Relaxed structures from a DFT study of the etch step *Ni + *OH + HBr(g) → *Ni-Br + H2O(g) (HBr turning OH into H2O; once the site has reacted with 1 HBr) on bare NiO(100)

They can include metastable forms and reference structures, such as a clean host or a free molecule. Learned potentials proposed many of the starting structures, and made any amorphous part.

A slab (BrHNi48O48), relaxed in r2SCAN+rVV10 with the first 32 atoms held:
98
Lattice="11.7369 0 0 0 11.7369 0 0 0 20" pbc="T T F"
O 1.479 1.464 6
O 4.413 1.464 6
O 7.348 1.464 6
O 10.282 1.464 6
Ni 0.016 2.931 6.016
Ni 2.951 2.931 6.016
Ni 5.885 2.931 6.016
Ni 8.819 2.931 6.016
O 1.479 4.398 6
O 4.413 4.398 6
O 7.348 4.398 6
O 10.282 4.398 6
Ni 0.016 5.865 6.016
Ni 2.951 5.865 6.016
Ni 5.885 5.865 6.016
Ni 8.819 5.865 6.016
O 1.479 7.332 6
O 4.413 7.332 6
O 7.348 7.332 6
O 10.282 7.332 6
Ni 0.016 8.799 6.016
Ni 2.951 8.799 6.016
Ni 5.885 8.799 6.016
Ni 8.819 8.799 6.016
O 1.479 10.266 6
O 4.413 10.266 6
O 7.348 10.266 6
O 10.282 10.266 6
Ni 0.016 11.733 6.016
Ni 2.951 11.733 6.016
Ni 5.885 11.733 6.016
Ni 8.819 11.733 6.016
Ni 1.446 1.451 8.032
O 0.007 0.009 8.089
O 2.919 0.022 8.074
Ni 4.403 1.465 8.065
Ni 7.337 1.464 8.056
Ni 10.267 1.458 8.055
O 0.022 2.918 8.072
O 2.912 2.91 8.079
O 5.863 2.934 8.059
O 8.799 2.939 8.052
Ni 1.468 4.4 8.065
Ni 4.403 4.401 8.053
Ni 7.336 4.4 8.058
Ni 10.267 4.4 8.053
O 0 5.862 8.056
O 2.936 5.862 8.058
O 5.867 5.864 8.056
O 8.802 5.865 8.056
Ni 1.467 7.335 8.056
Ni 4.403 7.333 8.058
Ni 7.335 7.332 8.055
Ni 10.269 7.333 8.058
O 2.94 8.797 8.052
O 5.867 8.799 8.056
O 8.796 8.793 8.051
O 11.735 8.794 8.057
Ni 1.46 10.269 8.061
Ni 4.402 10.265 8.052
Ni 7.336 10.266 8.058
Ni 10.269 10.266 8.054
O 5.863 11.734 8.056
O 8.795 11.732 8.056
O 4.403 1.463 10.124
O 7.326 1.462 10.11
O 10.242 1.492 10.07
Ni 5.873 2.931 10.104
Ni 8.781 2.93 10.099
Ni 2.991 3 10.125
Ni 11.666 2.981 10.107
O 1.453 4.409 10.122
O 4.407 4.418 10.111
O 7.324 4.401 10.116
O 10.249 4.414 10.106
Ni 2.917 5.885 10.102
Ni 5.861 5.874 10.103
Ni 8.782 5.871 10.101
Ni 11.72 5.881 10.103
O 1.453 7.335 10.111
O 4.392 7.333 10.115
O 7.32 7.331 10.113
O 10.255 7.328 10.113
Ni 2.916 8.794 10.098
Ni 5.857 8.798 10.102
Ni 8.779 8.793 10.1
Ni 11.719 8.802 10.108
O 10.219 10.226 10.079
O 1.483 10.256 10.076
O 4.403 10.259 10.105
O 7.319 10.266 10.113
Ni 2.972 11.684 10.113
Ni 5.869 11.733 10.103
Ni 8.792 11.733 10.107
O 1.552 1.56 10.322
Ni 11.643 11.659 10.253
H 1.337 1.347 11.275
Br 0.179 0.201 12.668

A slab (Br2H2Ni48O48), relaxed in r2SCAN+rVV10 with the first 32 atoms held:
100
Lattice="11.7369 0 0 0 11.7369 0 0 0 22.5" pbc="T T F"
O 1.479 1.464 6
O 4.413 1.464 6
O 7.348 1.464 6
O 10.282 1.464 6
Ni 0.016 2.931 6.016
Ni 2.951 2.931 6.016
Ni 5.885 2.931 6.016
Ni 8.819 2.931 6.016
O 1.479 4.398 6
O 4.413 4.398 6
O 7.348 4.398 6
O 10.282 4.398 6
Ni 0.016 5.865 6.016
Ni 2.951 5.865 6.016
Ni 5.885 5.865 6.016
Ni 8.819 5.865 6.016
O 1.479 7.332 6
O 4.413 7.332 6
O 7.348 7.332 6
O 10.282 7.332 6
Ni 0.016 8.799 6.016
Ni 2.951 8.799 6.016
Ni 5.885 8.799 6.016
Ni 8.819 8.799 6.016
O 1.479 10.266 6
O 4.413 10.266 6
O 7.348 10.266 6
O 10.282 10.266 6
Ni 0.016 11.733 6.016
Ni 2.951 11.733 6.016
Ni 5.885 11.733 6.016
Ni 8.819 11.733 6.016
Ni 1.44 1.463 8.02
Ni 10.267 4.398 8.047
O 8.794 5.87 8.049
O 8.794 8.794 8.049
Ni 10.267 10.266 8.047
O 0.017 0.016 8.101
O 2.909 0.026 8.078
Ni 4.401 1.463 8.065
Ni 7.337 1.464 8.057
Ni 10.27 1.463 8.067
O 0.018 2.911 8.102
O 2.909 2.901 8.079
O 5.861 2.931 8.058
O 8.795 2.932 8.054
Ni 1.46 4.396 8.065
Ni 4.401 4.399 8.051
Ni 7.335 4.398 8.057
O 0 5.868 8.054
O 2.938 5.863 8.054
O 5.864 5.863 8.055
Ni 1.466 7.332 8.055
Ni 4.402 7.332 8.057
Ni 7.332 7.332 8.054
Ni 10.267 7.332 8.056
O 0 8.796 8.054
O 2.938 8.8 8.054
O 5.864 8.801 8.055
Ni 1.46 10.268 8.065
Ni 4.401 10.265 8.051
Ni 7.335 10.266 8.057
O 5.861 11.733 8.058
O 8.794 11.732 8.054
O 4.393 1.464 10.128
O 7.322 1.463 10.114
O 10.238 1.464 10.088
Ni 5.871 2.931 10.103
Ni 8.788 2.933 10.104
Ni 2.98 2.993 10.115
O 1.477 4.413 10.095
O 4.403 4.409 10.106
O 7.317 4.399 10.113
O 10.222 4.441 10.061
Ni 2.915 5.879 10.099
Ni 5.857 5.87 10.101
Ni 8.776 5.873 10.096
Ni 11.715 5.875 10.1
O 1.449 7.332 10.112
O 4.39 7.332 10.116
O 7.315 7.332 10.113
O 10.253 7.332 10.11
Ni 2.915 8.784 10.099
Ni 5.856 8.794 10.101
Ni 8.776 8.792 10.096
Ni 11.715 8.79 10.1
O 10.222 10.223 10.06
O 1.477 10.251 10.095
O 4.403 10.255 10.106
O 7.318 10.265 10.113
Ni 2.979 11.671 10.115
Ni 5.87 11.734 10.103
Ni 8.788 11.731 10.104
Ni 11.652 3.008 10.235
Ni 11.651 11.658 10.236
O 1.541 1.463 10.417
H 1.445 1.469 11.386
Br 11.611 3.154 12.758
Br 11.589 11.506 12.759
H 11.507 1.458 12.879

A slab (Br2H2Ni48O48), relaxed in r2SCAN+rVV10 with the first 32 atoms held:
100
Lattice="11.7369 0 0 0 11.7369 0 0 0 22.5" pbc="T T F"
O 1.479 1.464 6
O 4.413 1.464 6
O 7.348 1.464 6
O 10.282 1.464 6
Ni 0.016 2.931 6.016
Ni 2.951 2.931 6.016
Ni 5.885 2.931 6.016
Ni 8.819 2.931 6.016
O 1.479 4.398 6
O 4.413 4.398 6
O 7.348 4.398 6
O 10.282 4.398 6
Ni 0.016 5.865 6.016
Ni 2.951 5.865 6.016
Ni 5.885 5.865 6.016
Ni 8.819 5.865 6.016
O 1.479 7.332 6
O 4.413 7.332 6
O 7.348 7.332 6
O 10.282 7.332 6
Ni 0.016 8.799 6.016
Ni 2.951 8.799 6.016
Ni 5.885 8.799 6.016
Ni 8.819 8.799 6.016
O 1.479 10.266 6
O 4.413 10.266 6
O 7.348 10.266 6
O 10.282 10.266 6
Ni 0.016 11.733 6.016
Ni 2.951 11.733 6.016
Ni 5.885 11.733 6.016
Ni 8.819 11.733 6.016
Ni 1.451 1.457 8.026
Ni 4.403 10.263 8.049
O 0.001 0.006 8.089
O 2.917 0.014 8.066
Ni 4.398 1.469 8.064
Ni 7.334 1.464 8.056
Ni 10.265 1.46 8.056
O 0.012 2.918 8.063
O 2.913 2.914 8.096
O 5.865 2.933 8.06
O 8.798 2.937 8.054
Ni 1.47 4.398 8.063
Ni 4.396 4.396 8.061
Ni 7.331 4.4 8.057
Ni 10.263 4.403 8.051
O 2.933 5.866 8.059
O 5.865 5.865 8.056
O 8.799 5.866 8.057
O 11.731 5.866 8.055
Ni 1.464 7.334 8.056
Ni 4.4 7.331 8.058
Ni 7.333 7.332 8.055
Ni 10.266 7.334 8.058
O 2.936 8.8 8.054
O 5.866 8.799 8.057
O 8.797 8.797 8.056
O 11.732 8.797 8.059
Ni 1.459 10.268 8.061
Ni 7.335 10.265 8.058
Ni 10.267 10.266 8.057
O 5.865 11.731 8.055
O 8.796 11.731 8.059
O 4.408 1.443 10.105
O 7.324 1.463 10.112
O 10.248 1.487 10.083
Ni 5.86 2.929 10.104
Ni 8.773 2.932 10.1
Ni 11.657 2.997 10.089
O 1.429 4.417 10.102
O 4.409 4.423 10.109
O 7.319 4.4 10.116
O 10.237 4.416 10.106
Ni 2.91 5.876 10.103
Ni 5.854 5.872 10.103
Ni 8.775 5.872 10.102
Ni 11.715 5.883 10.101
O 1.449 7.338 10.112
O 4.385 7.333 10.115
O 7.318 7.332 10.114
O 10.25 7.334 10.115
Ni 2.914 8.79 10.1
Ni 5.855 8.793 10.102
Ni 8.777 8.795 10.104
Ni 11.717 8.798 10.105
O 4.402 10.25 10.105
O 10.227 10.238 10.101
O 1.474 10.266 10.088
O 7.32 10.265 10.115
Ni 2.986 11.677 10.096
Ni 5.868 11.731 10.101
Ni 8.783 11.735 10.105
O 1.513 1.524 10.225
Ni 2.983 2.99 10.222
Ni 11.652 11.671 10.222
H 1.314 1.328 11.173
Br 0.308 0.332 12.756
Br 2.871 2.88 12.895
H 1.796 1.813 12.977

A slab (BrHNi48O48), relaxed in r2SCAN+rVV10 with the first 32 atoms held:
98
Lattice="11.7369 0 0 0 11.7369 0 0 0 22.5" pbc="T T F"
O 1.479 1.464 6
O 4.413 1.464 6
O 7.348 1.464 6
O 10.282 1.464 6
Ni 0.016 2.931 6.016
Ni 2.951 2.931 6.016
Ni 5.885 2.931 6.016
Ni 8.819 2.931 6.016
O 1.479 4.398 6
O 4.413 4.398 6
O 7.348 4.398 6
O 10.282 4.398 6
Ni 0.016 5.865 6.016
Ni 2.951 5.865 6.016
Ni 5.885 5.865 6.016
Ni 8.819 5.865 6.016
O 1.479 7.332 6
O 4.413 7.332 6
O 7.348 7.332 6
O 10.282 7.332 6
Ni 0.016 8.799 6.016
Ni 2.951 8.799 6.016
Ni 5.885 8.799 6.016
Ni 8.819 8.799 6.016
O 1.479 10.266 6
O 4.413 10.266 6
O 7.348 10.266 6
O 10.282 10.266 6
Ni 0.016 11.733 6.016
Ni 2.951 11.733 6.016
Ni 5.885 11.733 6.016
Ni 8.819 11.733 6.016
Ni 1.446 1.451 8.032
O 0.007 0.009 8.089
O 2.918 0.022 8.074
Ni 4.403 1.465 8.065
Ni 7.337 1.464 8.056
Ni 10.267 1.458 8.055
O 0.022 2.918 8.072
O 2.912 2.91 8.079
O 5.863 2.934 8.059
O 8.799 2.939 8.052
Ni 1.468 4.4 8.065
Ni 4.403 4.401 8.053
Ni 7.336 4.4 8.058
Ni 10.267 4.4 8.053
O 0 5.862 8.056
O 2.936 5.862 8.058
O 5.867 5.864 8.056
O 8.802 5.865 8.056
Ni 1.467 7.335 8.056
Ni 4.403 7.333 8.058
Ni 7.335 7.332 8.055
Ni 10.269 7.333 8.058
O 2.94 8.797 8.052
O 5.867 8.799 8.056
O 8.796 8.793 8.051
O 11.735 8.794 8.057
Ni 1.46 10.269 8.061
Ni 4.402 10.265 8.052
Ni 7.336 10.266 8.058
Ni 10.269 10.266 8.054
O 5.863 11.734 8.056
O 8.794 11.732 8.056
O 4.403 1.463 10.124
O 7.326 1.462 10.111
O 10.242 1.492 10.07
Ni 5.873 2.931 10.104
Ni 8.781 2.93 10.099
Ni 2.991 3 10.125
Ni 11.666 2.981 10.107
O 1.453 4.409 10.122
O 4.407 4.417 10.111
O 7.324 4.401 10.116
O 10.249 4.414 10.106
Ni 2.917 5.885 10.102
Ni 5.86 5.873 10.103
Ni 8.782 5.871 10.101
Ni 11.72 5.881 10.103
O 1.452 7.335 10.111
O 4.392 7.333 10.115
O 7.32 7.331 10.113
O 10.255 7.328 10.113
Ni 2.916 8.794 10.098
Ni 5.857 8.798 10.102
Ni 8.779 8.793 10.1
Ni 11.719 8.802 10.108
O 10.219 10.226 10.079
O 1.483 10.256 10.076
O 4.403 10.259 10.105
O 7.319 10.266 10.114
Ni 2.972 11.684 10.113
Ni 5.869 11.733 10.103
Ni 8.792 11.733 10.107
O 1.552 1.56 10.322
Ni 11.643 11.659 10.253
H 1.337 1.347 11.275
Br 0.179 0.2 12.668

A slab (Br2Ni48O47), relaxed in r2SCAN+rVV10 with the first 32 atoms held:
97
Lattice="11.7369 0 0 0 11.7369 0 0 0 22.5" pbc="T T F"
O 1.479 1.464 6
O 4.413 1.464 6
O 7.348 1.464 6
O 10.282 1.464 6
Ni 0.016 2.931 6.016
Ni 2.951 2.931 6.016
Ni 5.885 2.931 6.016
Ni 8.819 2.931 6.016
O 1.479 4.398 6
O 4.413 4.398 6
O 7.348 4.398 6
O 10.282 4.398 6
Ni 0.016 5.865 6.016
Ni 2.951 5.865 6.016
Ni 5.885 5.865 6.016
Ni 8.819 5.865 6.016
O 1.479 7.332 6
O 4.413 7.332 6
O 7.348 7.332 6
O 10.282 7.332 6
Ni 0.016 8.799 6.016
Ni 2.951 8.799 6.016
Ni 5.885 8.799 6.016
Ni 8.819 8.799 6.016
O 1.479 10.266 6
O 4.413 10.266 6
O 7.348 10.266 6
O 10.282 10.266 6
Ni 0.016 11.733 6.016
Ni 2.951 11.733 6.016
Ni 5.885 11.733 6.016
Ni 8.819 11.733 6.016
Ni 1.443 1.475 8.017
Ni 10.267 4.391 8.024
O 0.01 5.878 8.044
O 8.79 5.882 8.043
Ni 4.405 10.264 8.048
Ni 10.262 10.264 8.048
O 0.034 0.011 8.083
O 2.902 0.03 8.101
Ni 4.404 1.468 8.067
Ni 7.344 1.472 8.062
Ni 10.264 1.48 8.052
O 0.031 2.898 8.089
O 2.901 2.902 8.105
O 5.858 2.933 8.056
O 8.784 2.93 8.068
Ni 1.442 4.386 8.094
Ni 4.402 4.402 8.051
Ni 7.345 4.395 8.063
O 2.932 5.858 8.059
O 5.862 5.866 8.053
Ni 1.469 7.331 8.053
Ni 4.401 7.328 8.057
Ni 7.332 7.332 8.052
Ni 10.267 7.331 8.054
O -0.001 8.804 8.052
O 2.939 8.801 8.054
O 5.863 8.8 8.053
O 8.799 8.801 8.05
Ni 1.47 10.262 8.062
Ni 7.333 10.266 8.055
O 5.86 11.731 8.056
O 8.797 11.722 8.051
O 10.258 1.395 10.03
O 10.24 4.501 9.974
Ni 5.878 0.003 10.1
Ni 8.767 0.005 10.099
O 4.398 1.468 10.111
O 7.314 1.458 10.113
Ni 5.888 2.935 10.102
Ni 2.992 3.019 10.149
O 1.461 4.412 10.148
O 4.407 4.417 10.098
O 7.308 4.416 10.109
Ni 2.909 5.878 10.106
Ni 5.863 5.87 10.101
Ni 8.774 5.875 10.096
Ni 11.717 5.883 10.088
O 1.454 7.341 10.114
O 4.391 7.332 10.116
O 7.317 7.338 10.112
O 10.25 7.349 10.106
Ni 2.918 8.78 10.096
Ni 5.861 8.79 10.099
Ni 8.774 8.792 10.096
Ni 11.717 8.78 10.095
O 4.408 10.245 10.098
O 10.237 10.236 10.094
O 1.459 10.257 10.106
O 7.32 10.26 10.115
Ni 11.636 11.649 10.12
Ni 3.009 11.657 10.141
Ni 8.809 2.947 10.25
Ni 11.458 3.029 10.445
Br 1.469 1.442 11.464
Br 9.924 3.061 12.545

A slab (Br2Ni48O47), relaxed in r2SCAN+rVV10 with the first 32 atoms held:
97
Lattice="11.7369 0 0 0 11.7369 0 0 0 22.5" pbc="T T F"
O 1.479 1.464 6
O 4.414 1.464 6
O 7.348 1.464 6
O 10.282 1.464 6
Ni 0.016 2.931 6.016
Ni 2.951 2.931 6.016
Ni 5.885 2.931 6.016
Ni 8.819 2.931 6.016
O 1.479 4.398 6
O 4.414 4.398 6
O 7.348 4.398 6
O 10.282 4.398 6
Ni 0.016 5.865 6.016
Ni 2.951 5.865 6.016
Ni 5.885 5.865 6.016
Ni 8.819 5.865 6.016
O 1.479 7.332 6
O 4.414 7.332 6
O 7.348 7.332 6
O 10.282 7.332 6
Ni 0.016 8.799 6.016
Ni 2.951 8.799 6.016
Ni 5.885 8.799 6.016
Ni 8.819 8.799 6.016
O 1.479 10.266 6
O 4.414 10.266 6
O 7.348 10.266 6
O 10.282 10.266 6
Ni 0.016 11.733 6.016
Ni 2.951 11.733 6.016
Ni 5.885 11.733 6.016
Ni 8.819 11.733 6.016
Ni 1.47 1.453 8.024
Ni 4.406 4.401 8.046
Ni 10.262 4.4 8.05
O 2.92 8.783 8.042
O 5.877 8.784 8.045
Ni 4.395 10.274 8.024
O 0.023 0.024 8.101
O 2.888 0.028 8.09
Ni 4.398 1.448 8.054
Ni 7.321 1.455 8.064
Ni 10.258 1.46 8.062
O 0.024 2.899 8.097
O 2.892 2.916 8.085
O 5.87 2.943 8.052
O 8.805 2.933 8.057
Ni 1.462 4.403 8.061
Ni 7.335 4.398 8.056
O 2.932 5.861 8.052
O 5.87 5.863 8.052
O 8.805 5.864 8.054
O 11.728 5.862 8.055
Ni 1.463 7.333 8.052
Ni 4.403 7.334 8.054
Ni 7.337 7.332 8.052
Ni 10.268 7.335 8.058
O 8.805 8.798 8.053
O 11.734 8.805 8.059
Ni 1.487 10.276 8.09
Ni 7.323 10.269 8.065
Ni 10.264 10.262 8.052
O 5.874 11.733 8.069
O 8.805 11.731 8.057
O 4.389 1.537 10.033
O 4.405 10.159 9.971
O 7.33 1.471 10.115
O 10.244 1.461 10.105
Ni 5.872 2.926 10.1
Ni 8.76 2.925 10.1
Ni 3.004 3.017 10.126
Ni 11.63 3.007 10.134
O 1.447 4.406 10.106
O 4.405 4.43 10.09
O 7.323 4.405 10.115
O 10.236 4.419 10.1
Ni 2.918 5.886 10.095
Ni 5.86 5.873 10.098
Ni 8.775 5.874 10.1
Ni 11.717 5.885 10.099
O 1.451 7.324 10.113
O 4.394 7.316 10.106
O 7.326 7.325 10.112
O 10.251 7.332 10.117
Ni 2.918 8.786 10.087
Ni 5.865 8.786 10.098
Ni 8.774 8.793 10.1
Ni 11.727 8.785 10.107
O 1.443 10.247 10.137
O 7.336 10.248 10.111
O 10.234 10.248 10.098
Ni 11.648 11.643 10.142
Ni 8.752 11.729 10.101
Ni 5.846 11.718 10.254
Ni 3.202 11.638 10.436
Br 1.436 1.473 11.45
Br 4.741 11.593 12.543

A slab (Br2Ni48O47), relaxed in r2SCAN+rVV10 with the first 32 atoms held:
97
Lattice="11.7369 0 0 0 11.7369 0 0 0 22.5" pbc="T T F"
O 1.48 1.46 6
O 4.41 1.46 6
O 7.35 1.46 6
O 10.28 1.46 6
Ni 0.02 2.93 6.02
Ni 2.95 2.93 6.02
Ni 5.88 2.93 6.02
Ni 8.82 2.93 6.02
O 1.48 4.4 6
O 4.41 4.4 6
O 7.35 4.4 6
O 10.28 4.4 6
Ni 0.02 5.86 6.02
Ni 2.95 5.86 6.02
Ni 5.88 5.86 6.02
Ni 8.82 5.86 6.02
O 1.48 7.33 6
O 4.41 7.33 6
O 7.35 7.33 6
O 10.28 7.33 6
Ni 0.02 8.8 6.02
Ni 2.95 8.8 6.02
Ni 5.88 8.8 6.02
Ni 8.82 8.8 6.02
O 1.48 10.27 6
O 4.41 10.27 6
O 7.35 10.27 6
O 10.28 10.27 6
Ni 0.02 11.73 6.02
Ni 2.95 11.73 6.02
Ni 5.88 11.73 6.02
Ni 8.82 11.73 6.02
Ni 1.442 1.474 8.018
Ni 10.267 4.39 8.026
O 0.01 5.877 8.048
O 8.79 5.88 8.047
Ni 10.261 10.264 8.05
O 0.034 0.01 8.087
O 2.901 0.03 8.105
Ni 4.403 1.467 8.069
Ni 7.344 1.471 8.063
Ni 10.264 1.479 8.053
O 0.031 2.898 8.087
O 2.9 2.902 8.108
O 5.856 2.933 8.058
O 8.784 2.93 8.071
Ni 1.442 4.385 8.098
Ni 4.401 4.401 8.054
Ni 7.344 4.394 8.065
O 2.931 5.857 8.063
O 5.861 5.865 8.056
Ni 1.468 7.33 8.055
Ni 4.4 7.327 8.059
Ni 7.332 7.331 8.052
Ni 10.266 7.33 8.055
O -0.001 8.804 8.055
O 2.938 8.801 8.057
O 5.862 8.8 8.055
O 8.798 8.801 8.053
Ni 1.469 10.261 8.065
Ni 4.404 10.263 8.051
Ni 7.333 10.266 8.057
O 5.859 11.73 8.059
O 8.797 11.721 8.056
O 10.259 1.396 10.032
O 10.239 4.5 9.977
Ni 5.878 0.003 10.103
Ni 8.767 0.005 10.102
O 4.397 1.467 10.114
O 7.313 1.457 10.114
Ni 5.888 2.934 10.104
O 4.406 4.416 10.101
O 7.307 4.415 10.111
Ni 2.908 5.878 10.109
Ni 5.862 5.87 10.104
Ni 8.773 5.874 10.098
Ni 11.717 5.883 10.091
O 1.454 7.34 10.116
O 4.39 7.331 10.118
O 7.316 7.338 10.113
O 10.25 7.349 10.108
Ni 2.917 8.779 10.099
Ni 5.861 8.789 10.101
Ni 8.774 8.791 10.098
Ni 11.716 8.779 10.098
O 4.408 10.244 10.101
O 10.237 10.235 10.096
O 1.459 10.256 10.109
O 7.319 10.259 10.117
Ni 11.636 11.648 10.123
Ni 3.009 11.657 10.145
Ni 2.991 3.018 10.153
O 1.46 4.411 10.152
Ni 8.808 2.946 10.251
Ni 11.455 3.029 10.456
Br 1.469 1.441 11.469
Br 9.924 3.06 12.548

A slab (Br2Ni48O47), relaxed in r2SCAN+rVV10 with the first 32 atoms held:
97
Lattice="11.7369 0 0 0 11.7369 0 0 0 22.5" pbc="T T F"
O 1.48 1.46 6
O 4.41 1.46 6
O 7.35 1.46 6
O 10.28 1.46 6
Ni 0.02 2.93 6.02
Ni 2.95 2.93 6.02
Ni 5.88 2.93 6.02
Ni 8.82 2.93 6.02
O 1.48 4.4 6
O 4.41 4.4 6
O 7.35 4.4 6
O 10.28 4.4 6
Ni 0.02 5.86 6.02
Ni 2.95 5.86 6.02
Ni 5.88 5.86 6.02
Ni 8.82 5.86 6.02
O 1.48 7.33 6
O 4.41 7.33 6
O 7.35 7.33 6
O 10.28 7.33 6
Ni 0.02 8.8 6.02
Ni 2.95 8.8 6.02
Ni 5.88 8.8 6.02
Ni 8.82 8.8 6.02
O 1.48 10.27 6
O 4.41 10.27 6
O 7.35 10.27 6
O 10.28 10.27 6
Ni 0.02 11.73 6.02
Ni 2.95 11.73 6.02
Ni 5.88 11.73 6.02
Ni 8.82 11.73 6.02
O 8.783 0.008 8.047
Ni 1.444 1.449 8.018
O 8.783 8.787 8.045
Ni 4.4 10.259 8.049
Ni 10.274 10.267 8.025
O 0.025 0.035 8.088
O 2.915 0.036 8.089
Ni 10.276 1.44 8.089
Ni 4.403 1.466 8.064
Ni 7.333 1.465 8.053
O 0.023 2.901 8.104
O 2.897 2.9 8.104
O 5.861 2.937 8.057
O 8.807 2.929 8.064
Ni 1.461 4.401 8.069
Ni 4.4 4.403 8.052
Ni 7.338 4.397 8.059
Ni 10.263 4.399 8.054
O 2.933 5.859 8.059
O 5.864 5.859 8.057
O 8.799 5.859 8.057
O 11.733 5.856 8.059
Ni 1.456 7.342 8.067
Ni 4.398 7.33 8.057
Ni 7.334 7.328 8.052
Ni 10.273 7.34 8.064
O 2.941 8.796 8.054
O 5.863 8.796 8.052
O 11.732 8.788 8.072
Ni 1.445 10.269 8.063
Ni 7.335 10.263 8.055
O 5.859 11.733 8.056
O 10.152 10.248 9.974
O 1.528 10.277 10.041
O 4.399 1.47 10.112
O 7.312 1.465 10.115
O 10.238 1.461 10.144
Ni 5.872 2.932 10.1
Ni 8.772 2.919 10.109
Ni 2.999 3.013 10.144
Ni 11.627 2.995 10.147
O 1.449 4.403 10.11
O 4.404 4.42 10.101
O 7.321 4.399 10.119
O 10.239 4.416 10.103
Ni 2.908 5.888 10.101
Ni 5.86 5.874 10.102
Ni 8.778 5.874 10.103
Ni 11.714 5.896 10.104
O 1.457 7.324 10.119
O 4.392 7.33 10.117
O 7.314 7.326 10.113
O 10.237 7.315 10.111
Ni 2.908 8.782 10.102
Ni 5.858 8.788 10.098
Ni 8.777 8.788 10.097
O 4.416 10.246 10.094
O 7.301 10.258 10.107
Ni 3.009 11.656 10.128
Ni 5.871 11.73 10.098
Ni 8.766 11.727 10.089
Ni 11.706 8.811 10.255
Ni 11.616 11.476 10.457
Br 1.466 1.486 11.472
Br 11.584 9.936 12.544

A slab (Br2Ni48O47), relaxed in r2SCAN+rVV10 with the first 32 atoms held:
97
Lattice="11.7369 0 0 0 11.7369 0 0 0 22.5" pbc="T T F"
O 1.479 1.464 6
O 4.413 1.464 6
O 7.348 1.464 6
O 10.282 1.464 6
Ni 0.016 2.931 6.016
Ni 2.951 2.931 6.016
Ni 5.885 2.931 6.016
Ni 8.819 2.931 6.016
O 1.479 4.398 6
O 4.413 4.398 6
O 7.348 4.398 6
O 10.282 4.398 6
Ni 0.016 5.865 6.016
Ni 2.951 5.865 6.016
Ni 5.885 5.865 6.016
Ni 8.819 5.865 6.016
O 1.479 7.332 6
O 4.413 7.332 6
O 7.348 7.332 6
O 10.282 7.332 6
Ni 0.016 8.799 6.016
Ni 2.951 8.799 6.016
Ni 5.885 8.799 6.016
Ni 8.819 8.799 6.016
O 1.479 10.266 6
O 4.413 10.266 6
O 7.348 10.266 6
O 10.282 10.266 6
Ni 0.016 11.733 6.016
Ni 2.951 11.733 6.016
Ni 5.885 11.733 6.016
Ni 8.819 11.733 6.016
O 8.781 0.009 8.043
Ni 1.443 1.45 8.019
Ni 4.4 4.404 8.048
O 8.781 8.787 8.044
Ni 4.4 10.259 8.045
Ni 10.272 10.267 8.023
O 0.022 0.036 8.089
O 2.914 0.036 8.085
Ni 10.274 1.442 8.087
Ni 4.402 1.467 8.062
Ni 7.332 1.466 8.052
O 0.022 2.902 8.102
O 2.897 2.901 8.101
O 5.861 2.937 8.056
O 8.805 2.93 8.061
Ni 1.46 4.402 8.066
Ni 7.336 4.398 8.057
Ni 10.262 4.4 8.052
O 2.932 5.861 8.056
O 5.864 5.861 8.055
O 8.798 5.86 8.054
O 11.731 5.857 8.057
Ni 1.454 7.343 8.065
Ni 4.397 7.331 8.056
Ni 7.333 7.329 8.052
Ni 10.271 7.341 8.063
O 2.94 8.796 8.052
O 5.863 8.796 8.051
O 11.73 8.788 8.071
Ni 1.443 10.268 8.058
Ni 7.334 10.263 8.053
O 5.859 11.734 8.053
O 10.149 10.249 9.97
O 1.526 10.277 10.036
O 4.398 1.47 10.11
O 7.31 1.465 10.114
O 10.234 1.463 10.141
Ni 5.869 2.933 10.099
Ni 8.768 2.921 10.107
Ni 2.997 3.014 10.141
Ni 11.624 2.998 10.145
O 1.447 4.406 10.107
O 4.402 4.42 10.097
O 7.318 4.401 10.116
O 10.236 4.417 10.099
Ni 2.906 5.89 10.099
Ni 5.856 5.874 10.1
Ni 8.775 5.875 10.101
Ni 11.711 5.897 10.103
O 1.454 7.325 10.115
O 4.391 7.33 10.114
O 7.311 7.327 10.111
O 10.233 7.317 10.108
Ni 2.906 8.782 10.099
Ni 5.856 8.789 10.097
Ni 8.775 8.788 10.096
O 4.413 10.247 10.09
O 7.299 10.258 10.103
Ni 3.007 11.656 10.123
Ni 5.869 11.73 10.096
Ni 8.763 11.727 10.086
Ni 11.703 8.813 10.253
Ni 11.615 11.478 10.445
Br 1.464 1.488 11.465
Br 11.585 9.94 12.54
